Relaxed surfaces of Rb2NaInBi2 (Ibam)

Miller indices refer to the conventional cell with roughly a = 7.7 Å, b = 16.1 Å, c = 7.4 Å. A slab's termination, or an adsorbate's site, needn't be the most stable one. Unless it was free, the lattice is the bulk crystal's, which may come from another functional.

A (110) slab (8 Bi, 4 In, 4 Na and 8 Rb atoms), relaxed in r2SCAN+rVV10:
24
Lattice="7.3707 0 0 3.6853 9.1646 0 0 0 29.3452" pbc="T T F"
Na 9.139 8.98 8.133
Rb 7.507 2.932 8.538
Bi 3.724 2.139 9.119
Bi 3.662 8.417 10.466
Rb 7.245 7.281 10.839
In 1.875 1.4 11.349
In 5.512 1.417 11.384
Rb 3.687 4.806 11.729
Bi 7.405 3.669 12.116
Bi 3.656 0.529 13.597
Rb 3.662 8.793 14.193
Na 1.856 2.939 14.685
Na 5.515 2.933 14.66
Rb 7.394 6.244 15.152
Bi 3.715 5.343 15.749
Bi 7.336 2.203 17.229
Rb 3.684 1.066 17.616
In 1.859 4.455 17.961
In 5.495 4.472 17.996
Rb 3.811 7.756 18.506
Bi 7.394 6.62 18.879
Bi 3.647 3.733 20.226
Rb 7.234 2.94 20.807
Na 9.288 6.056 21.212

A (110) slab (8 Bi, 4 In, 4 Na and 8 Rb atoms), relaxed in r2SCAN+rVV10 with the first 7 atoms held:
24
Lattice="7.3707 0 0 3.6853 9.1646 0 0 0 28.8791" pbc="T T F"
Bi 7.371 3.694 12.119
Bi 3.685 0.547 13.493
Rb 3.685 8.794 14.207
Na 1.843 2.936 14.673
Na 5.528 2.936 14.673
Rb 7.371 6.242 15.139
Bi 3.685 5.324 15.852
Na 5.586 9.106 8.038
Na 9.156 9.106 8.038
Rb 7.371 3.482 8.517
Bi 3.685 2.306 9.019
Bi 3.685 8.412 10.361
Rb 7.371 7.241 10.918
In 1.858 1.467 11.307
In 5.512 1.467 11.307
Rb 3.685 4.841 11.842
Bi 7.371 2.029 17.234
Rb 3.685 0.922 17.681
In 1.83 4.324 17.973
In 5.541 4.324 17.973
Bi 7.371 6.475 18.831
Rb 3.685 7.474 19.063
Bi 3.685 3.684 20.163
Rb 7.371 3.437 21.039
